Relaxed crystal structures

K36CrAg17Sb18 (P-1), relaxed in r2SCAN:
{"group": "P-1", "cell": {"a": 14.191, "b": 14.798, "c": 14.964, "alpha": 66.35, "beta": 90.56, "gamma": 62.17}, "sites": [["Cr", "1a", 0, 0, 0], ["Ag", "1c", 0, 0.5, 0], ["Ag", "2i", 0.1114, 0.2222, 0.5556], ["Ag", "2i", 0.2209, 0.4446, 0.1113], ["Ag", "2i", 0.3337, 0.6666, 0.6661], ["Ag", "2i", 0.443, 0.8893, 0.2215], ["Ag", "2i", 0.1112, 0.7219, 0.5552], ["Ag", "2i", 0.2185, 0.9457, 0.1099], ["Ag", "2i", 0.3342, 0.1662, 0.6667], ["Ag", "2i", 0.4436, 0.3891, 0.2225], ["Sb", "2i", 0.2004, 0.8829, 0.9664], ["Sb", "2i", 0.3104, 0.1061, 0.5233], ["Sb", "2i", 0.4196, 0.3296, 0.0787], ["Sb", "2i", 0.5325, 0.5511, 0.6339], ["Sb", "2i", 0.6423, 0.7737, 0.1899], ["Sb", "2i", 0.756, 0.995, 0.7463], ["Sb", "2i", 0.8651, 0.2179, 0.3016], ["Sb", "2i", 0.9778, 0.4399, 0.856], ["Sb", "2i", 0.0874, 0.6618, 0.4119], ["K", "2i", 0.3097, 0.8883, 0.7447], ["K", "2i", 0.4181, 0.1123, 0.2998], ["K", "2i", 0.5304, 0.3344, 0.8562], ["K", "2i", 0.6409, 0.5564, 0.4112], ["K", "2i", 0.7527, 0.779, 0.9672], ["K", "2i", 0.8632, 0.0008, 0.5223], ["K", "2i", 0.9727, 0.2268, 0.0786], ["K", "2i", 0.0862, 0.4452, 0.6334], ["K", "2i", 0.1973, 0.666, 0.189], ["K", "2i", 0.3471, 0.6229, 0.9342], ["K", "2i", 0.4569, 0.8452, 0.4901], ["K", "2i", 0.5678, 0.0683, 0.0464], ["K", "2i", 0.6801, 0.2894, 0.6026], ["K", "2i", 0.7898, 0.5123, 0.1577], ["K", "2i", 0.9018, 0.7341, 0.7123], ["K", "2i", 0.0111, 0.9568, 0.2712], ["K", "2i", 0.1251, 0.1784, 0.823], ["K", "2i", 0.2346, 0.4005, 0.3799]]}

K42Ag10MnTe27 (C2), relaxed in r2SCAN:
{"group": "C2", "cell": {"a": 22.69, "b": 23.997, "c": 16.614, "beta": 130.68}, "sites": [["Mn", "2a", 0, -0.0056, 0], ["Ag", "4c", 0.2799, -0.0013, 0.545], ["Ag", "4c", 0.3862, -0.0014, 0.7836], ["Ag", "4c", 0.0526, 0.1594, 0.118], ["Ag", "4c", 0.2837, 0.1696, 0.5524], ["Ag", "4c", 0.3869, 0.1692, 0.7876], ["Te", "4c", 0.1293, 0.0684, 0.1361], ["Te", "4c", 0.4758, 0.0845, 0.8179], ["Te", "4c", 0.8095, 0.0845, 0.4898], ["Te", "4c", 0.0117, 0.922, 0.8732], ["Te", "4c", 0.3389, 0.9137, 0.513], ["Te", "4c", 0.6741, 0.9132, 0.1869], ["Te", "4c", 1.0011, 0.2476, 0.8471], ["Te", "4c", 0.3464, 0.2547, 0.5265], ["Te", "4c", 0.676, 0.2528, 0.1846], ["Te", "4c", 0.1681, 0.0838, 0.8321], ["Te", "4c", 0.3394, 0.9186, 0.1674], ["Te", "4c", 0.3298, 0.2456, 0.166], ["Te", "2b", 0, 0.5823, 0.5], ["Te", "2b", 0, 0.9218, 0.5], ["Te", "2b", 0, 0.2451, 0.5], ["K", "2a", 0, 0.8146, 0], ["K", "2a", 0, 0.3447, 0], ["K", "4c", 0.1616, 0.852, 0.3227], ["K", "4c", 0.3297, 0.8186, 0.6603], ["K", "4c", 0.1754, 0.8338, 0.0128], ["K", "4c", 0.3422, 0.8337, 0.3441], ["K", "4c", 0.5032, 0.8302, 0.6771], ["K", "4c", 0.669, 0.8309, 0.01], ["K", "4c", 0.8431, 0.8319, 0.3491], ["K", "4c", 0.0123, 0.8387, 0.6914], ["K", "4c", 0.175, -0.0005, 0.002], ["K", "4c", 0.3171, 0.0016, 0.331], ["K", "4c", 0.4939, 0.0009, 0.6655], ["K", "4c", 0.6449, 0.0033, 0.0039], ["K", "4c", 0.8305, 0.0012, 0.3375], ["K", "4c", 0.9824, 0.0056, 0.6797], ["K", "4c", 0.1596, 0.1618, 0.0017], ["K", "4c", 0.3046, 0.1609, 0.334], ["K", "4c", 0.5008, 0.1663, 0.6676], ["K", "4c", 0.6526, 0.1637, 0.0023], ["K", "4c", 0.8295, 0.1652, 0.3364], ["K", "4c", 0.9863, 0.1624, 0.6686]]}

K3AgTe2 (Ibam), relaxed in r2SCAN:
{"group": "Ibam", "cell": {"a": 7.862, "b": 14.579, "c": 8.992}, "sites": [["K", "4a", 0, 0, 0.25], ["K", "8g", 0, 0.2704, 0.25], ["Ag", "4d", 0.5, 0, 0], ["Te", "8j", 0.2455, 0.1225, 0]]}

Cs3AgTe (P4/nmm), relaxed in r2SCAN:
{"group": "P4/nmm", "origin": 2, "cell": {"a": 6.278, "c": 13.651}, "sites": [["Cs", "2a", 0.75, 0.25, 0], ["Cs", "4f", 0.75, 0.25, 0.3342], ["Te", "2c", 0.25, 0.25, 0.1661], ["Ag", "2c", 0.25, 0.25, 0.5113]]}

Cs48CrAg15Te16 (I4mm), relaxed in r2SCAN:
{"group": "I4mm", "cell": {"a": 17.767, "c": 27.347}, "sites": [["Cr", "2a", 0, 0, -0.0027], ["Ag", "2a", 0, 0, 0.5056], ["Ag", "4b", 0, 0.5, 0.0056], ["Ag", "8c", 0.2506, 0.2506, 0.0057], ["Ag", "8d", 0.2414, 0, 0.9938], ["Ag", "8d", 0.2504, 0, 0.4942], ["Te", "2a", 0, 0, 0.834], ["Te", "2a", 0, 0, 0.3331], ["Te", "4b", 0, 0.5, 0.8341], ["Te", "8c", 0.2512, 0.2512, 0.8321], ["Te", "8d", 0.2517, 0, 0.1676], ["Te", "8d", 0.25, 0, 0.6669], ["Cs", "8c", 0.1274, 0.1274, 0.0853], ["Cs", "8c", 0.3751, 0.3751, 0.0828], ["Cs", "16e", 0.1247, 0.375, 0.0827], ["Cs", "8c", 0.128, 0.128, 0.914], ["Cs", "8c", 0.3752, 0.3752, 0.917], ["Cs", "16e", 0.1246, 0.3743, 0.9176], ["Cs", "8c", 0.1245, 0.1245, 0.2497], ["Cs", "8c", 0.3748, 0.3748, 0.2496], ["Cs", "16e", 0.1247, 0.3756, 0.2503]]}

Cs4AgBiTe (R3m), relaxed in r2SCAN:
{"group": "R3m", "cell": {"a": 6.459, "c": 31.685}, "sites": [["Ag", "3a", 0, 0, 0], ["Bi", "3a", 0, 0, 0.0848], ["Te", "3a", 0, 0, 0.915], ["Cs", "3a", 0, 0, 0.2054], ["Cs", "3a", 0, 0, 0.7924], ["Cs", "3a", 0, 0, 0.3776], ["Cs", "3a", 0, 0, 0.6323]]}

Cs36CrAg17Bi18 (P-1), relaxed in r2SCAN:
{"group": "P-1", "cell": {"a": 15.795, "b": 16.214, "c": 15.817, "alpha": 69.53, "beta": 88.29, "gamma": 59.23}, "sites": [["Cr", "1a", 0, 0, 0], ["Ag", "1c", 0, 0.5, 0], ["Ag", "2i", 0.1119, 0.2218, 0.5555], ["Ag", "2i", 0.2196, 0.4443, 0.1101], ["Ag", "2i", 0.3351, 0.6658, 0.6655], ["Ag", "2i", 0.4426, 0.8896, 0.2215], ["Ag", "2i", 0.1087, 0.7221, 0.5532], ["Ag", "2i", 0.2079, 0.9486, 0.1056], ["Ag", "2i", 0.332, 0.1661, 0.6653], ["Ag", "2i", 0.4425, 0.3894, 0.222], ["Bi", "2i", 0.1943, 0.8856, 0.9665], ["Bi", "2i", 0.3062, 0.1095, 0.5261], ["Bi", "2i", 0.4148, 0.3338, 0.0826], ["Bi", "2i", 0.53, 0.5545, 0.6388], ["Bi", "2i", 0.6381, 0.7793, 0.1954], ["Bi", "2i", 0.7539, 1.0006, 0.7546], ["Bi", "2i", 0.8602, 0.2234, 0.3083], ["Bi", "2i", 0.9743, 0.4445, 0.8599], ["Bi", "2i", 0.082, 0.6654, 0.4147], ["Cs", "2i", 0.3158, 0.8798, 0.7406], ["Cs", "2i", 0.4234, 0.1031, 0.2959], ["Cs", "2i", 0.5389, 0.3238, 0.8533], ["Cs", "2i", 0.6469, 0.548, 0.4084], ["Cs", "2i", 0.7574, 0.7716, 0.9655], ["Cs", "2i", 0.8677, 0.9934, 0.521], ["Cs", "2i", 0.9758, 0.2227, 0.0782], ["Cs", "2i", 0.0915, 0.4373, 0.6308], ["Cs", "2i", 0.2007, 0.6595, 0.185], ["Cs", "2i", 0.3525, 0.62, 0.9256], ["Cs", "2i", 0.4618, 0.8427, 0.4815], ["Cs", "2i", 0.5747, 0.066, 0.038], ["Cs", "2i", 0.6854, 0.2881, 0.5949], ["Cs", "2i", 0.7928, 0.512, 0.1518], ["Cs", "2i", 0.9057, 0.7326, 0.706], ["Cs", "2i", 0.0135, 0.9561, 0.2679], ["Cs", "2i", 0.1284, 0.176, 0.8175], ["Cs", "2i", 0.2385, 0.3985, 0.3722]]}

Cs4NaAgBi2 (C2/m), relaxed in r2SCAN:
{"group": "C2/m", "cell": {"a": 9.343, "b": 11.798, "c": 6.829, "beta": 92.85}, "sites": [["Ag", "2a", 0, 0, 0], ["Na", "2c", 0, 0, 0.5], ["Bi", "4i", 0.2545, 0, 0.2352], ["Cs", "8j", 0.6385, 0.1701, 0.2447]]}

Cs2NaBi (Cmcm), relaxed in r2SCAN:
{"group": "Cmcm", "cell": {"a": 11.894, "b": 9.783, "c": 6.988}, "sites": [["Cs", "8g", 0.1678, 0.6315, 0.25], ["Na", "4a", 0, 0, 0], ["Bi", "4c", 0, 0.2602, 0.25]]}

Cs40Na10CrAg9Bi20 (P-1), relaxed in r2SCAN:
{"group": "P-1", "cell": {"a": 15.838, "b": 16.678, "c": 16.522, "alpha": 66.74, "beta": 75.33, "gamma": 93.94}, "sites": [["Cr", "1a", 0, 0, 0], ["Ag", "1c", 0, 0.5, 0], ["Ag", "2i", 0.1883, 0.095, 0.0016], ["Ag", "2i", 0.4, 0.1999, 0], ["Ag", "2i", 0.6005, 0.3005, 0.0002], ["Ag", "2i", 0.7995, 0.4005, -0.0002], ["Na", "1h", 0.5, 0.5, 0.5], ["Na", "1f", 0.5, 0, 0.5], ["Na", "2i", 0.6998, 0.6004, 0.5], ["Na", "2i", 0.8999, 0.6994, 0.5003], ["Na", "2i", 0.1004, 0.7988, 0.4994], ["Na", "2i", 0.2998, 0.8998, 0.499], ["Bi", "2i", 0.1702, 0.0224, 0.8798], ["Bi", "2i", 0.5708, 0.224, 0.8853], ["Bi", "2i", 0.9701, 0.4253, 0.8837], ["Bi", "2i", 0.3709, 0.6236, 0.8842], ["Bi", "2i", 0.7726, 0.8263, 0.8877], ["Bi", "2i", 0.6826, 0.5223, 0.3625], ["Bi", "2i", 0.0825, 0.7214, 0.3622], ["Bi", "2i", 0.4822, 0.9225, 0.3621], ["Bi", "2i", 0.8827, 0.1225, 0.3641], ["Bi", "2i", 0.2827, 0.3221, 0.3619], ["Cs", "2i", 0.9806, 0.2003, 0.0915], ["Cs", "2i", 0.3818, 0.3957, 0.0878], ["Cs", "2i", 0.7832, 0.5966, 0.0891], ["Cs", "2i", 0.1817, 0.797, 0.0877], ["Cs", "2i", 0.5835, -0.0038, 0.0886], ["Cs", "2i", 0.0184, 0.9658, 0.2501], ["Cs", "2i", 0.4205, 0.1646, 0.241], ["Cs", "2i", 0.8208, 0.3653, 0.2435], ["Cs", "2i", 0.221, 0.5657, 0.2428], ["Cs", "2i", 0.6234, 0.7662, 0.2402], ["Cs", "2i", 0.4709, 0.7047, 0.6037], ["Cs", "2i", 0.8701, 0.9043, 0.604], ["Cs", "2i", 0.2726, 0.1045, 0.6023], ["Cs", "2i", 0.6699, 0.3047, 0.6043], ["Cs", "2i", 0.071, 0.5051, 0.6034], ["Cs", "2i", 0.5003, 0.4636, 0.7865], ["Cs", "2i", 0.899, 0.6638, 0.786], ["Cs", "2i", 0.3014, 0.8637, 0.7849], ["Cs", "2i", 0.7009, 0.0646, 0.787], ["Cs", "2i", 0.0998, 0.2643, 0.7855]]}

Ag16Zn15MnF48 (I4/mmm), relaxed in r2SCAN:
{"group": "I4/mmm", "cell": {"a": 11.281, "c": 15.961}, "sites": [["Ag", "16n", 0, 0.25, 0.1234], ["Ag", "16n", 0, 0.2541, 0.3735], ["Zn", "2a", 0, 0, 0], ["Zn", "4c", 0, 0.5, 0], ["Zn", "4d", 0, 0.5, 0.25], ["Zn", "4e", 0, 0, 0.2434], ["Zn", "8f", 0.25, 0.25, 0.25], ["Zn", "8h", 0.252, 0.252, 0], ["Mn", "2b", 0, 0, 0.5], ["F", "4e", 0, 0, 0.1192], ["F", "4e", 0, 0, 0.3659], ["F", "8g", 0, 0.5, 0.1248], ["F", "8h", 0.1281, 0.1281, 0], ["F", "8h", 0.3763, 0.3763, 0], ["F", "16k", 0.1251, 0.6251, 0.25], ["F", "16l", 0.1236, 0.373, 0], ["F", "16m", 0.1261, 0.1261, 0.2289], ["F", "16m", 0.2281, 0.2281, 0.3739]]}

Cs40Na10CrAg9Bi20 (P-1), relaxed in r2SCAN:
{"group": "P-1", "cell": {"a": 15.808, "b": 16.352, "c": 16.399, "alpha": 67.99, "beta": 77.79, "gamma": 95.48}, "sites": [["Cr", "1a", 0, 0, 0], ["Ag", "1h", 0.5, 0.5, 0.5], ["Ag", "2i", 0.401, 0.2003, -0.0005], ["Ag", "2i", 0.7999, 0.3999, -0.0002], ["Ag", "2i", 0.8997, 0.6994, 0.4993], ["Ag", "2i", 0.2999, 0.8999, 0.5002], ["Na", "1c", 0, 0.5, 0], ["Na", "1f", 0.5, 0, 0.5], ["Na", "2i", 0.2045, 0.1033, 0.002], ["Na", "2i", 0.5997, 0.3, -0.0003], ["Na", "2i", 0.6997, 0.5997, 0.4996], ["Na", "2i", 0.0997, 0.7995, 0.4999], ["Bi", "2i", 0.0193, 0.0734, 0.1275], ["Bi", "2i", 0.4173, 0.2723, 0.1271], ["Bi", "2i", 0.8177, 0.472, 0.1271], ["Bi", "2i", 0.2179, 0.6723, 0.1274], ["Bi", "2i", 0.6162, 0.8721, 0.128], ["Bi", "2i", 0.5176, 0.5725, 0.6271], ["Bi", "2i", 0.9173, 0.772, 0.6261], ["Bi", "2i", 0.3178, 0.9725, 0.6271], ["Bi", "2i", 0.718, 0.1726, 0.6268], ["Bi", "2i", 0.1181, 0.3731, 0.6277], ["Cs", "2i", 0.1903, 0.1323, 0.7332], ["Cs", "2i", 0.5899, 0.3321, 0.7334], ["Cs", "2i", 0.9891, 0.532, 0.7341], ["Cs", "2i", 0.3894, 0.7319, 0.7344], ["Cs", "2i", 0.7901, 0.9317, 0.7322], ["Cs", "2i", 0.6893, 0.6319, 0.2338], ["Cs", "2i", 0.0893, 0.831, 0.2356], ["Cs", "2i", 0.4886, 0.0317, 0.2344], ["Cs", "2i", 0.8895, 0.2317, 0.2349], ["Cs", "2i", 0.2898, 0.432, 0.2346], ["Cs", "2i", 0.2244, 0.8936, 0.9037], ["Cs", "2i", 0.6241, 0.0937, 0.904], ["Cs", "2i", 0.0232, 0.2953, 0.9044], ["Cs", "2i", 0.4231, 0.4938, 0.9044], ["Cs", "2i", 0.8241, 0.6928, 0.9027], ["Cs", "2i", 0.7234, 0.3936, 0.4038], ["Cs", "2i", 0.1231, 0.5933, 0.4046], ["Cs", "2i", 0.5228, 0.7938, 0.4045], ["Cs", "2i", 0.9234, 0.9945, 0.4042], ["Cs", "2i", 0.3237, 0.1941, 0.4046]]}
